Relaxed structures: P41212 SiO2(100) on P21/m HfS3(001)

1 cell of SiO2(100) on 2 of HfS3(001), with [010] along [100]; the film is strained by +4.8% and +2.9% in the plane and −0.4% along its normal. The learned potential PET-MAD placed the film on the substrate, for up to three pairs of terminations. DFT then relaxed up to 6 Å on each side of the interface, with the rest of the substrate held and the rest of the film rigid, and the same atoms of each slab alone.

The interface (12 Hf, 32 O, 36 S and 16 Si atoms), relaxed in r2SCAN+rVV10:
96
Lattice="0 5.0957 0 -7.1818 0 0 0 0 57.6" pbc="T T F"
S -6.289 1.917 6.618
S -2.698 1.917 6.618
S -6.282 4.937 6.608
S -2.692 4.937 6.608
Hf -4.49 0.877 8.167
Hf -0.899 0.877 8.167
S -4.49 3.425 9.067
S -0.899 3.425 9.067
S -6.285 0.874 10.015
S -2.694 0.874 10.015
Hf -6.284 3.424 10.912
Hf -2.693 3.424 10.912
S -4.489 2.38 12.457
S -0.898 2.38 12.457
S -4.489 4.452 12.473
S -0.898 4.452 12.473
S -6.284 1.025 15.515
S -2.693 1.025 15.515
S -6.284 3.098 15.531
S -2.693 3.098 15.531
Hf -4.489 2.054 17.076
Hf -0.898 2.054 17.076
S -4.489 4.603 17.977
S -0.898 4.603 17.977
S -6.284 2.053 18.929
S -2.693 2.053 18.929
Hf -6.284 4.602 19.831
Hf -2.693 4.602 19.831
S -4.489 0.535 21.391
S -0.898 0.535 21.391
S -4.489 3.558 21.376
S -0.898 3.558 21.376
S -6.284 2.203 24.434
S -2.693 2.203 24.434
S -6.284 4.276 24.449
S -2.693 4.276 24.449
Hf -4.489 3.232 25.995
Hf -0.898 3.232 25.995
S -4.471 0.679 26.854
S -0.899 0.68 26.925
S -2.691 3.243 27.862
S -6.289 3.254 27.862
Hf -6.188 0.707 28.726
Hf -2.745 0.693 28.777
S -4.464 1.878 30.089
S -0.846 1.747 30.229
S -4.552 4.912 30.459
S -1.006 4.803 30.621
O -4.72 2.528 32.416
Si -1.599 4.782 32.849
O -2.694 0.818 32.943
O -2.138 3.302 32.972
Si -3.422 2.278 33.234
O -0.234 5.059 33.624
O -3.693 2.347 34.842
Si -6.841 0.072 35.154
O -6.223 1.536 35.374
O -5.685 4.077 35.393
Si -5.057 2.613 35.665
O -0.949 4.954 36.11
O -4.582 2.52 37.207
Si -1.491 4.812 37.633
O -2.06 3.308 37.82
O -2.693 0.761 37.922
Si -3.264 2.264 38.107
O -0.211 5.068 38.587
O -3.807 2.441 39.617
Si -6.857 0.151 40.099
O -6.292 1.656 40.287
O -5.656 4.201 40.39
Si -5.086 2.698 40.573
O -0.956 4.992 41.053
O -4.542 2.518 42.083
Si -1.491 4.812 42.566
O -2.06 3.308 42.752
O -2.693 0.761 42.855
Si -3.264 2.264 43.039
O -0.211 5.068 43.519
O -3.807 2.441 44.549
Si -6.857 0.151 45.032
O -6.292 1.656 45.219
O -5.656 4.201 45.322
Si -5.086 2.698 45.505
O -0.956 4.992 45.985
O -4.565 2.56 47.044
Si -1.481 4.857 47.503
O -2.707 0.795 47.718
O -2.072 3.36 47.716
Si -3.236 2.285 47.943
O -0.218 0.071 48.439
O -3.844 2.392 49.474
Si -5.321 2.734 49.905
Si -7.09 0.102 50.063
O -5.67 4.24 50.091
O -6.347 1.619 50.234
O -1.03 4.837 51.021

The strained slab of P41212 SiO2(100) alone (32 O and 16 Si atoms), relaxed in r2SCAN+rVV10:
48
Lattice="0 5.0957 0 -7.1818 0 0 0 0 32" pbc="T T F"
O -4.695 2.703 6.645
O -2.745 0.857 7.326
O -2.101 3.326 7.434
Si -3.504 2.357 7.522
Si -1.729 4.823 7.604
O -0.263 0.051 8.082
O -3.746 2.379 9.164
Si -6.818 0.15 9.599
O -6.257 1.628 9.83
O -5.659 4.165 9.827
Si -5.047 2.679 10.053
O -0.953 4.99 10.519
O -4.547 2.57 11.588
Si -1.486 4.852 12.047
O -2.055 3.347 12.233
O -2.688 0.801 12.336
Si -3.259 2.304 12.52
O -0.206 0.012 13
O -3.802 2.481 14.03
Si -6.852 0.19 14.513
O -6.286 1.696 14.7
O -5.651 4.241 14.803
Si -5.08 2.738 14.986
O -0.951 5.032 15.466
O -4.537 2.558 16.496
Si -1.486 4.852 16.979
O -2.055 3.347 17.166
O -2.688 0.801 17.268
Si -3.259 2.304 17.453
O -0.206 0.012 17.933
O -3.802 2.481 18.963
Si -6.852 0.19 19.445
O -6.286 1.696 19.633
O -5.651 4.241 19.736
Si -5.08 2.738 19.919
O -0.951 5.032 20.399
O -4.56 2.599 21.457
Si -1.476 4.896 21.916
O -2.702 0.835 22.132
O -2.067 3.4 22.129
Si -3.231 2.325 22.357
O -0.213 0.111 22.852
O -3.838 2.431 23.888
Si -5.316 2.774 24.318
Si -7.085 0.142 24.477
O -5.665 4.28 24.505
O -6.341 1.659 24.647
O -1.025 4.876 25.435

The interface (12 Hf, 32 O, 36 S and 16 Si atoms), relaxed in r2SCAN+rVV10:
96
Lattice="0 5.0957 0 -7.1818 0 0 0 0 60.48" pbc="T T F"
S -6.289 1.917 7.891
S -2.698 1.917 7.891
S -6.282 4.937 7.881
S -2.692 4.937 7.881
Hf -4.49 0.877 9.44
Hf -0.899 0.877 9.44
S -4.49 3.425 10.341
S -0.899 3.425 10.341
S -6.285 0.874 11.288
S -2.694 0.874 11.288
Hf -6.284 3.424 12.186
Hf -2.693 3.424 12.186
S -4.489 2.38 13.731
S -0.898 2.38 13.731
S -4.489 4.452 13.746
S -0.898 4.452 13.746
S -6.284 1.025 16.789
S -2.693 1.025 16.789
S -6.284 3.098 16.804
S -2.693 3.098 16.804
Hf -4.489 2.054 18.349
Hf -0.898 2.054 18.349
S -4.489 4.603 19.251
S -0.898 4.603 19.251
S -6.284 2.053 20.203
S -2.693 2.053 20.203
Hf -6.284 4.602 21.104
Hf -2.693 4.602 21.104
S -4.489 3.558 22.65
S -0.898 3.558 22.65
S -4.489 0.535 22.665
S -0.898 0.535 22.665
S -6.284 2.203 25.707
S -2.693 2.203 25.707
S -6.284 4.276 25.723
S -2.693 4.276 25.723
Hf -4.489 3.232 27.268
Hf -0.898 3.232 27.268
S -4.756 0.694 28.124
S -0.775 0.694 28.199
S -2.649 3.204 29.079
S -6.305 3.28 29.218
Hf -2.831 0.603 29.586
Hf -6.306 0.917 30.49
S -4.049 1.856 31.28
S -4.308 4.929 31.616
S -1.425 0.878 31.661
S -0.582 4.117 32.046
O -6.311 1.87 32.362
Si -6.051 1.794 33.924
Si -0.311 4.315 34.203
O -4.556 2.225 34.404
O -6.33 0.292 34.488
O -7.096 2.828 34.647
O -1.636 4.761 34.98
Si -4.144 2.449 35.955
O -3.753 3.986 36.249
Si -2.498 4.997 36.328
O -2.937 1.453 36.355
O -5.453 2.077 36.814
O -1.713 4.694 37.702
Si -5.962 1.905 38.32
O -6.531 0.401 38.506
O -7.163 2.95 38.609
Si -0.553 4.453 38.794
O -4.681 2.161 39.274
O -1.096 4.63 40.303
Si -4.146 2.34 40.786
O -3.58 3.845 40.974
O -2.945 1.294 41.077
Si -2.375 4.887 41.26
O -5.427 2.085 41.74
O -1.831 4.707 42.769
Si -5.962 1.905 43.252
O -6.531 0.401 43.439
O -7.163 2.95 43.541
Si -0.553 4.453 43.726
O -4.681 2.161 44.206
O -1.096 4.63 45.236
Si -4.146 2.34 45.719
O -3.58 3.845 45.906
O -2.945 1.294 46.009
Si -2.375 4.887 46.192
O -5.427 2.085 46.672
O -1.904 4.706 47.729
Si -6.105 1.853 48.105
O -6.578 0.328 48.218
O -0.125 2.887 48.329
Si -0.591 4.411 48.635
O -4.976 2.123 49.263
Si -3.679 2.511 50.053
O -0.949 4.577 50.181
O -2.662 1.398 50.382
O -3.483 4.02 50.366
Si -2.25 4.992 51.103
O -2.249 4.983 52.614

The strained slab of P41212 SiO2(100) alone (32 O and 16 Si atoms), relaxed in r2SCAN+rVV10:
48
Lattice="0 5.0957 0 -7.1818 0 0 0 0 33.6" pbc="T T F"
O -6.965 3.821 7.123
O -6.984 1.304 8.169
Si -6.296 2.769 8.227
O -4.687 2.534 8.308
Si -0.23 4.855 8.352
O -1.776 4.816 8.801
O -6.659 3.867 9.441
Si -4.145 2.56 9.855
O -2.917 1.56 10.152
Si -2.527 5.083 10.216
O -3.785 4.077 10.266
O -5.402 1.99 10.689
O -1.69 4.797 11.564
Si -5.954 1.928 12.189
O -6.523 0.424 12.376
O -7.156 2.973 12.478
Si -0.545 4.476 12.663
O -4.674 2.184 13.143
O -1.088 4.653 14.173
Si -4.138 2.363 14.656
O -3.573 3.868 14.843
O -2.938 1.317 14.946
Si -2.367 4.91 15.129
O -5.419 2.108 15.609
O -1.823 4.73 16.639
Si -5.954 1.928 17.122
O -6.523 0.424 17.308
O -7.156 2.973 17.411
Si -0.545 4.476 17.596
O -4.674 2.184 18.075
O -1.088 4.653 19.105
Si -4.138 2.363 19.588
O -3.573 3.868 19.776
O -2.938 1.317 19.878
Si -2.367 4.91 20.061
O -5.419 2.108 20.541
O -1.896 4.729 21.598
Si -6.097 1.876 21.975
O -6.57 0.351 22.088
O -0.118 2.91 22.198
Si -0.583 4.434 22.504
O -4.968 2.147 23.132
Si -3.672 2.534 23.923
O -0.942 4.6 24.051
O -3.475 4.043 24.235
O -2.654 1.421 24.252
Si -2.242 5.016 24.972
O -2.241 5.006 26.483
